Relaxed structures: P-3m1 ThCu2P2(0001) on P63/m Ca5P3O12F(11-20)

8 cells of ThCu2P2(0001) on 1 of Ca5P3O12F(11-20), with [1-100] along [0001]; the film is strained by +0.9% and −0.9% in the plane and +0.1% along its normal. The learned potential PET-MAD placed the film on the substrate, for up to three pairs of terminations. DFT then relaxed up to 6 Å on each side of the interface, with the rest of the substrate held and the rest of the film rigid, and the same atoms of each slab alone.

The interface (40 Ca, 64 Cu, 8 F, 96 O, 88 P and 32 Th atoms), relaxed in r2SCAN+rVV10:
328
Lattice="6.8595 0 0 0 16.1424 0 0 0 57.6" pbc="T T F"
O 1.608 7.064 6.648
F 5.157 16.054 7.199
Ca 0.194 10.875 7.331
Ca 0.272 5.38 7.399
O 1.571 12.488 7.579
O 2.693 2.258 7.779
O 0.263 3.023 7.806
O 1.627 9.355 7.764
P 1.679 7.835 7.956
Ca 4.992 1.927 8.133
O 5.145 11.889 8.209
Ca 5.108 14.261 8.403
P 1.65 3.094 8.521
O 1.976 4.596 8.635
O 5.214 5.466 8.575
O 0.422 7.361 8.8
O 2.879 7.522 8.87
P 1.681 13.288 8.864
O 2.904 14.223 8.874
O 0.433 14.187 9.047
Ca 1.7 0.15 9.331
Ca 5.044 7.872 9.467
O 6.422 10.185 9.46
P 5.138 11.068 9.528
O 3.991 10.072 9.667
O 6.323 0.701 9.776
O 3.85 0.718 9.91
O 1.571 2.513 9.965
O 4.938 3.361 10.011
P 5.157 4.889 9.991
O 1.762 12.383 10.133
Ca 1.783 9.987 10.35
Ca 1.785 6.074 10.464
P 5.128 0.262 10.628
O 5.167 12.024 10.738
O 6.467 5.174 10.769
O 4.038 5.598 10.79
O 5.116 14.877 10.815
O 1.719 15.146 11.354
Ca 3.377 2.641 11.617
Ca 6.834 2.762 11.601
F 1.757 8.082 11.619
Ca 0.017 13.444 11.585
Ca 3.42 13.42 11.629
F 5.291 8.092 11.663
O 5.183 1.012 11.965
O 1.743 4.167 12.391
O 0.485 10.831 12.385
O 2.962 10.846 12.4
O 1.715 1.277 12.499
Ca 5.145 10.078 12.706
P 1.715 15.9 12.703
Ca 5.145 6.124 12.81
O 5.145 3.774 12.96
P 1.715 11.287 13.193
O 1.715 12.829 13.226
O 5.145 13.509 13.281
O 0.478 15.449 13.493
O 2.952 15.449 13.493
P 1.715 5.098 13.613
O 0.478 6.008 13.608
O 2.952 6.008 13.608
Ca 1.715 8.131 13.899
Ca 5.145 16.082 13.993
O 3.907 2.063 14.284
O 6.382 2.063 14.284
P 5.145 2.974 14.279
O 3.907 8.765 14.399
O 6.382 8.765 14.399
O 1.715 10.704 14.611
O 5.145 11.384 14.666
P 5.145 12.926 14.7
O 1.715 4.298 14.932
Ca 1.715 1.947 15.083
P 5.145 8.314 15.19
Ca 1.715 14.135 15.187
O 5.145 6.794 15.394
O 5.145 3.91 15.493
O 3.907 13.386 15.485
O 6.382 13.386 15.485
O 1.715 7.086 16.01
F 1.715 0 16.276
F 5.145 0 16.276
Ca 3.434 5.381 16.276
Ca 6.855 5.381 16.276
Ca 0.005 10.762 16.276
Ca 3.425 10.762 16.276
O 5.145 9.056 16.542
O 0.478 2.757 17.067
O 2.952 2.757 17.067
O 1.715 12.232 17.059
O 1.715 9.348 17.159
Ca 5.145 2.007 17.366
P 1.715 7.828 17.362
Ca 5.145 14.195 17.47
O 5.145 11.845 17.62
P 1.715 3.216 17.853
O 1.715 4.758 17.886
O 5.145 5.438 17.941
O 0.478 7.378 18.153
O 2.952 7.378 18.153
P 1.715 13.169 18.273
O 0.478 14.079 18.268
O 2.952 14.079 18.268
Ca 1.715 0.06 18.559
Ca 5.145 8.011 18.653
O 3.907 10.134 18.944
O 6.382 10.134 18.944
P 5.145 11.045 18.939
O 3.907 0.693 19.059
O 6.382 0.693 19.059
O 1.715 2.633 19.271
O 5.145 3.313 19.326
P 5.145 4.855 19.36
O 1.715 12.369 19.592
Ca 1.715 10.018 19.742
P 5.145 0.243 19.85
Ca 1.715 6.064 19.847
O 5.118 14.859 20.031
O 6.398 5.304 20.14
O 3.919 5.319 20.161
O 5.167 11.973 20.17
O 1.651 15.162 20.635
Ca 0.014 2.716 20.9
F 1.798 8.058 20.942
F 5.039 8.082 20.856
Ca 6.793 13.523 20.938
Ca 3.452 2.68 20.977
Ca 3.384 13.441 20.989
O 5.162 0.969 21.212
O 1.669 1.273 21.837
O 1.779 4.129 21.797
O 0.589 10.486 21.762
O 3.022 10.941 21.758
Ca 5.21 10.111 21.951
P 1.671 15.887 22
Ca 5.252 6.138 22.118
O 5.237 3.699 22.273
P 1.715 11.192 22.554
O 1.461 12.714 22.57
O 5.042 13.687 22.633
O 2.912 15.38 22.742
O 0.595 6.071 22.845
O 0.424 15.431 22.78
P 1.774 5.106 22.993
O 3.039 6.021 23.015
Ca 1.494 8.21 23.16
O 5.904 8.296 23.329
Ca 5.088 16.081 23.302
O 3.844 2.041 23.515
P 5.083 2.974 23.65
O 6.29 2.017 23.835
O 5.328 11.523 23.848
O 1.806 10.547 23.934
P 4.997 13.011 24.031
Ca 1.671 2.043 24.287
O 1.782 4.343 24.328
O 3.641 8.37 24.485
Ca 1.527 14.124 24.47
O 4.928 3.993 24.745
P 5.19 8.213 24.697
O 3.588 13.062 24.668
O 5.994 13.809 24.923
F 1.991 0.053 25.247
Ca 3.659 10.669 25.25
Ca 3.546 5.621 25.297
O 5.474 6.824 25.294
O 5.639 9.406 25.53
Cu 5.828 14.08 27.098
Cu 2.402 0.03 27.292
Cu 5.859 6.169 27.31
Cu 5.802 2.074 27.392
Cu 5.881 10.043 27.412
Cu 2.373 4.041 27.54
Cu 2.432 8.106 27.512
Cu 2.4 12.15 27.544
P 4.717 0.017 27.646
P 1.239 2.063 27.707
P 1.289 6.101 27.711
P 1.259 14.127 27.72
P 4.684 4.096 27.784
P 1.313 10.109 27.754
P 4.708 12.1 27.766
P 4.675 8.087 28.017
Th 0.125 0.003 29.457
Th 3.552 2.003 29.502
Th 0.098 4.081 29.531
Th 0.112 12.125 29.524
Th 3.588 14.184 29.477
Th 3.56 6.061 29.606
Th 0.14 8.101 29.588
Th 3.578 10.133 29.614
P 5.846 2.027 31.249
P 2.409 0.022 31.259
P 2.402 4.019 31.281
P 5.853 6.073 31.306
P 2.423 8.102 31.319
P 5.867 10.135 31.314
P 2.418 12.185 31.279
P 5.853 14.168 31.258
Cu 4.707 0.031 31.873
Cu 1.264 2.023 31.866
Cu 4.704 4.032 31.892
Cu 1.284 6.059 31.897
Cu 4.721 8.109 31.921
Cu 1.292 10.156 31.899
Cu 4.712 12.179 31.891
Cu 1.277 14.178 31.869
Cu 5.997 1.948 33.648
Cu 2.568 3.965 33.648
Cu 5.997 5.983 33.648
Cu 2.568 8.001 33.648
Cu 5.997 10.019 33.648
Cu 2.568 12.037 33.648
Cu 5.997 14.054 33.648
Cu 2.568 16.072 33.648
P 1.428 1.947 34.265
P 4.858 3.965 34.265
P 1.428 5.982 34.265
P 4.858 8 34.265
P 1.428 10.018 34.265
P 4.858 12.036 34.265
P 1.428 14.054 34.265
P 4.858 16.071 34.265
Th 3.724 1.947 36.011
Th 0.294 3.965 36.011
Th 3.724 5.983 36.011
Th 0.294 8.001 36.011
Th 3.724 10.018 36.011
Th 0.294 12.036 36.011
Th 3.724 14.054 36.011
Th 0.294 16.072 36.011
P 6.015 1.945 37.756
P 2.585 3.963 37.756
P 6.015 5.981 37.756
P 2.585 7.999 37.756
P 6.015 10.016 37.756
P 2.585 12.034 37.756
P 6.015 14.052 37.756
P 2.585 16.07 37.756
Cu 1.444 1.943 38.373
Cu 4.874 3.961 38.373
Cu 1.444 5.979 38.373
Cu 4.874 7.996 38.373
Cu 1.444 10.014 38.373
Cu 4.874 12.032 38.373
Cu 1.444 14.05 38.373
Cu 4.874 16.068 38.373
Cu 5.997 1.948 40.133
Cu 2.568 3.965 40.133
Cu 5.997 5.983 40.133
Cu 2.568 8.001 40.133
Cu 5.997 10.019 40.133
Cu 2.568 12.037 40.133
Cu 5.997 14.054 40.133
Cu 2.568 16.072 40.133
P 1.428 1.947 40.75
P 4.858 3.965 40.75
P 1.428 5.982 40.75
P 4.858 8 40.75
P 1.428 10.018 40.75
P 4.858 12.036 40.75
P 1.428 14.054 40.75
P 4.858 16.071 40.75
Th 3.724 1.947 42.496
Th 0.294 3.965 42.496
Th 3.724 5.983 42.496
Th 0.294 8.001 42.496
Th 3.724 10.018 42.496
Th 0.294 12.036 42.496
Th 3.724 14.054 42.496
Th 0.294 16.072 42.496
P 6.015 1.945 44.241
P 2.585 3.963 44.241
P 6.015 5.981 44.241
P 2.585 7.999 44.241
P 6.015 10.016 44.241
P 2.585 12.034 44.241
P 6.015 14.052 44.241
P 2.585 16.07 44.241
Cu 1.444 1.943 44.857
Cu 4.874 3.961 44.857
Cu 1.444 5.979 44.857
Cu 4.874 7.996 44.857
Cu 1.444 10.014 44.857
Cu 4.874 12.032 44.857
Cu 1.444 14.05 44.857
Cu 4.874 16.068 44.857
Cu 5.997 1.948 46.618
Cu 2.568 3.965 46.618
Cu 5.997 5.983 46.618
Cu 2.568 8.001 46.618
Cu 5.997 10.019 46.618
Cu 2.568 12.037 46.618
Cu 5.997 14.054 46.618
Cu 2.568 16.072 46.618
P 1.434 1.947 47.255
P 4.863 3.965 47.255
P 1.434 5.982 47.255
P 4.863 8 47.255
P 1.434 10.018 47.255
P 4.863 12.036 47.255
P 1.434 14.054 47.255
P 4.863 16.071 47.255
Th 3.735 1.946 48.984
Th 0.305 3.963 48.984
Th 3.735 5.981 48.984
Th 0.305 7.999 48.984
Th 3.735 10.017 48.984
Th 0.305 12.034 48.984
Th 3.735 14.052 48.984
Th 0.305 16.07 48.984
P 6.017 1.946 50.772
P 2.588 3.963 50.772
P 6.017 5.981 50.772
P 2.588 7.999 50.772
P 6.017 10.017 50.772
P 2.588 12.034 50.772
P 6.017 14.052 50.772
P 2.588 16.07 50.772
Cu 1.455 1.944 50.99
Cu 4.885 3.962 50.99
Cu 1.455 5.98 50.99
Cu 4.885 7.997 50.99
Cu 1.455 10.015 50.99
Cu 4.885 12.033 50.99
Cu 1.455 14.051 50.99
Cu 4.885 16.069 50.99

The strained slab of P-3m1 ThCu2P2(0001) alone (64 Cu, 64 P and 32 Th atoms), relaxed in r2SCAN+rVV10:
160
Lattice="6.8595 0 0 0 16.1424 0 0 0 38.4" pbc="T T F"
Cu 2.384 0.019 7.429
Cu 5.813 2.037 7.429
Cu 2.384 4.055 7.429
Cu 5.813 6.073 7.429
Cu 2.384 8.09 7.429
Cu 5.813 10.108 7.429
Cu 2.384 12.126 7.429
Cu 5.813 14.144 7.429
P 4.681 0.021 7.699
P 1.252 2.039 7.699
P 4.681 4.057 7.699
P 1.252 6.075 7.699
P 4.681 8.092 7.699
P 1.252 10.11 7.699
P 4.681 12.128 7.699
P 1.252 14.146 7.699
Th 0.111 0.02 9.49
Th 3.541 2.038 9.49
Th 0.111 4.056 9.49
Th 3.541 6.074 9.49
Th 0.111 8.091 9.49
Th 3.541 10.109 9.49
Th 0.111 12.127 9.49
Th 3.541 14.145 9.49
P 2.399 0.008 11.236
P 5.829 2.025 11.236
P 2.399 4.043 11.236
P 5.828 6.061 11.236
P 2.399 8.079 11.236
P 5.829 10.097 11.236
P 2.399 12.115 11.236
P 5.829 14.132 11.236
Cu 1.261 2.014 11.834
Cu 4.691 4.032 11.834
Cu 1.261 6.05 11.834
Cu 4.691 8.068 11.834
Cu 1.261 10.086 11.834
Cu 4.691 12.104 11.834
Cu 1.261 14.121 11.834
Cu 4.691 16.139 11.834
Cu 2.581 0.296 13.584
Cu 6.011 2.313 13.584
Cu 2.581 4.331 13.584
Cu 6.011 6.349 13.584
Cu 2.581 8.367 13.584
Cu 6.011 10.385 13.584
Cu 2.581 12.402 13.584
Cu 6.011 14.42 13.584
P 4.872 0.295 14.2
P 1.442 2.313 14.2
P 4.872 4.331 14.2
P 1.442 6.348 14.2
P 4.872 8.366 14.2
P 1.442 10.384 14.2
P 4.872 12.402 14.2
P 1.442 14.42 14.2
Th 0.307 0.295 15.947
Th 3.737 2.313 15.947
Th 0.307 4.331 15.947
Th 3.737 6.349 15.947
Th 0.307 8.367 15.947
Th 3.737 10.384 15.947
Th 0.307 12.402 15.947
Th 3.737 14.42 15.947
P 2.598 0.293 17.691
P 6.028 2.311 17.691
P 2.598 4.329 17.691
P 6.028 6.347 17.691
P 2.598 8.365 17.691
P 6.028 10.382 17.691
P 2.598 12.4 17.691
P 6.028 14.418 17.691
Cu 4.887 0.291 18.308
Cu 1.458 2.309 18.308
Cu 4.887 4.327 18.308
Cu 1.458 6.345 18.308
Cu 4.887 8.362 18.308
Cu 1.458 10.38 18.308
Cu 4.887 12.398 18.308
Cu 1.458 14.416 18.308
Cu 2.581 0.296 20.068
Cu 6.011 2.313 20.068
Cu 2.581 4.331 20.068
Cu 6.011 6.349 20.068
Cu 2.581 8.367 20.068
Cu 6.011 10.385 20.068
Cu 2.581 12.402 20.068
Cu 6.011 14.42 20.068
P 4.872 0.295 20.685
P 1.442 2.313 20.685
P 4.872 4.331 20.685
P 1.442 6.348 20.685
P 4.872 8.366 20.685
P 1.442 10.384 20.685
P 4.872 12.402 20.685
P 1.442 14.42 20.685
Th 0.307 0.295 22.432
Th 3.737 2.313 22.432
Th 0.307 4.331 22.432
Th 3.737 6.349 22.432
Th 0.307 8.367 22.432
Th 3.737 10.384 22.432
Th 0.307 12.402 22.432
Th 3.737 14.42 22.432
P 2.598 0.293 24.176
P 6.028 2.311 24.176
P 2.598 4.329 24.176
P 6.028 6.347 24.176
P 2.598 8.365 24.176
P 6.028 10.382 24.176
P 2.598 12.4 24.176
P 6.028 14.418 24.176
Cu 4.887 0.291 24.793
Cu 1.458 2.309 24.793
Cu 4.887 4.327 24.793
Cu 1.458 6.345 24.793
Cu 4.887 8.362 24.793
Cu 1.458 10.38 24.793
Cu 4.887 12.398 24.793
Cu 1.458 14.416 24.793
Cu 2.581 0.296 26.553
Cu 6.011 2.313 26.553
Cu 2.581 4.331 26.553
Cu 6.011 6.349 26.553
Cu 2.581 8.367 26.553
Cu 6.011 10.385 26.553
Cu 2.581 12.402 26.553
Cu 6.011 14.42 26.553
P 4.877 0.295 27.191
P 1.447 2.313 27.191
P 4.877 4.331 27.191
P 1.447 6.348 27.191
P 4.877 8.366 27.191
P 1.447 10.384 27.191
P 4.877 12.402 27.191
P 1.447 14.42 27.191
Th 0.318 0.294 28.92
Th 3.748 2.312 28.92
Th 0.318 4.329 28.92
Th 3.748 6.347 28.92
Th 0.318 8.365 28.92
Th 3.748 10.383 28.92
Th 0.318 12.4 28.92
Th 3.748 14.418 28.92
P 2.601 0.294 30.708
P 6.031 2.312 30.708
P 2.601 4.329 30.708
P 6.031 6.347 30.708
P 2.601 8.365 30.708
P 6.031 10.383 30.708
P 2.601 12.4 30.708
P 6.031 14.418 30.708
Cu 4.898 0.292 30.926
Cu 1.468 2.31 30.926
Cu 4.898 4.328 30.926
Cu 1.468 6.346 30.926
Cu 4.898 8.364 30.926
Cu 1.468 10.381 30.926
Cu 4.898 12.399 30.926
Cu 1.468 14.417 30.926
